Relaxed structures from a DFT study of the reaction N-AlMeCl* + H → N-AlCl(CH2)* + H2 (hydrogen abstraction by a radical; following N-H* + AlMe2Cl → N-AlMeCl* + CH4; the grafted Al is bonded to one N and one NH2 of the surface) on AlN(10-10), with one NH2 on each top Al and one H on each top N

They can include metastable forms, forms that only their symmetry keeps from distorting, and reference structures, such as a clean host or a free molecule. Many lattices were held, and may come from another functional. Learned potentials proposed many of the starting structures, and made any amorphous part.

A slab (49 Al, 1 C, 1 Cl, 37 H and 60 N atoms, net moment 1 μB), relaxed in r2SCAN+rVV10 with the first 72 atoms held:
148
Lattice="10.556 0 0 -4.6852 8.7729 0 0 0 30" pbc="T T F"
H 1.182 0.505 6
H 3.92 1.971 6
H 6.657 3.428 6
H -1.161 4.895 6
H 1.577 6.352 6
H 4.315 7.818 6
H 2.739 0.37 6.476
H 5.476 1.83 6.475
H 8.215 3.294 6.476
H 0.396 4.754 6.476
H 3.135 6.218 6.476
H 5.872 7.679 6.476
N 1.778 0.233 6.77
N 4.515 1.695 6.77
N 7.253 3.156 6.77
N -0.566 4.62 6.77
N 2.173 6.081 6.771
N 4.91 7.544 6.77
H 8.093 1.277 7.665
H 0.274 2.738 7.665
H 3.012 4.201 7.665
H 5.75 5.662 7.665
H -2.068 7.125 7.665
H 0.67 8.586 7.665
Al 1.391 0.721 8.49
Al 4.128 2.183 8.49
Al 6.866 3.645 8.49
Al -0.952 5.107 8.49
Al 1.786 6.569 8.49
Al 4.524 8.031 8.49
N 8.298 0.921 8.608
N 0.48 2.384 8.607
N 3.218 3.846 8.607
N 5.956 5.308 8.607
N -1.863 6.77 8.607
N 0.875 8.232 8.607
N 3.023 0.95 9.423
N 5.761 2.412 9.423
N -2.057 3.875 9.423
N 0.681 5.337 9.423
N 3.418 6.799 9.423
N -4.4 8.261 9.423
Al 6.633 0.752 9.457
Al 9.371 2.214 9.457
Al 1.553 3.676 9.457
Al 4.29 5.138 9.457
Al 7.028 6.6 9.457
Al -0.79 8.062 9.457
Al 0.003 0.001 11.213
N 6.924 0.212 11.232
Al 2.741 1.463 11.213
N -0.894 1.674 11.232
Al 5.479 2.925 11.213
N 1.844 3.136 11.232
Al -2.339 4.387 11.213
N 4.581 4.598 11.232
Al 0.398 5.849 11.213
N -3.237 6.06 11.232
Al 3.136 7.311 11.213
N -0.499 7.522 11.232
Al 5.278 0.001 12.131
N 1.648 0.214 12.116
Al 8.016 1.463 12.131
N 4.386 1.676 12.116
Al 0.198 2.925 12.131
N 7.124 3.138 12.116
Al 2.936 4.387 12.131
N -0.694 4.6 12.116
Al 5.673 5.849 12.131
N 2.043 6.062 12.116
Al -2.145 7.311 12.131
N 4.781 7.524 12.116
Al 1.369 0.732 13.903
N 8.293 0.942 13.915
Al 4.108 2.193 13.9
N 0.475 2.407 13.921
Al 6.848 3.658 13.904
N 3.213 3.868 13.919
Al -0.967 5.122 13.909
N 5.951 5.33 13.92
Al 1.764 6.579 13.909
N -1.866 6.791 13.916
Al 4.497 8.04 13.905
N 0.871 8.252 13.919
Al 6.652 0.728 14.813
N 3.02 0.941 14.792
Al 9.381 2.194 14.815
N 5.756 2.402 14.794
Al 1.566 3.661 14.82
N -2.06 3.872 14.799
Al 4.303 5.12 14.817
N 0.676 5.334 14.822
Al -3.511 6.582 14.816
N 3.407 6.791 14.814
Al -0.775 8.034 14.816
N 6.143 8.25 14.791
Al 10.537 0.025 16.56
N 6.93 0.2 16.605
Al 2.725 1.491 16.563
N 9.636 1.668 16.601
Al 5.459 2.952 16.563
N 1.841 3.151 16.609
Al -2.345 4.418 16.573
N 4.579 4.609 16.605
Al 0.423 5.861 16.62
N -3.22 6.073 16.605
Al 3.104 7.297 16.603
N -0.492 7.508 16.608
N 1.647 0.204 17.377
N 4.401 1.644 17.405
N 7.124 3.138 17.394
N -0.681 4.566 17.437
N 4.791 7.502 17.421
Al 7.994 1.468 17.53
Al 0.208 2.874 17.529
Al 2.946 4.381 17.538
Al 5.703 5.824 17.527
Al -2.141 7.332 17.533
Al 0.597 8.762 17.477
N 2.047 6.06 17.559
H 1.428 0.628 18.302
H 4.158 2.039 18.331
H 6.893 3.506 18.331
H -0.805 4.821 18.423
H 4.666 7.781 18.397
N 0.469 2.155 19.186
N 3.361 3.763 19.206
N 6.082 5.283 19.235
N 7.993 1.198 19.332
N -1.912 7.164 19.332
N 0.881 8.208 19.259
Al 1.889 6.574 19.379
H -0.384 1.796 19.605
H 4.284 3.952 19.579
H 6.961 5.669 19.573
H 6.076 0.177 19.745
H -0.052 8.078 19.674
H 8.269 0.396 19.882
H 7.967 2.003 19.947
H 0.966 2.661 19.906
H -1.438 6.448 19.868
H -2.555 7.649 19.947
H 2.717 3.704 19.982
H 5.396 5.457 19.964
H 4.373 7.42 20.405
Cl 0.566 5.266 20.537
C 3.462 6.826 20.503
H 3.483 6.294 21.459
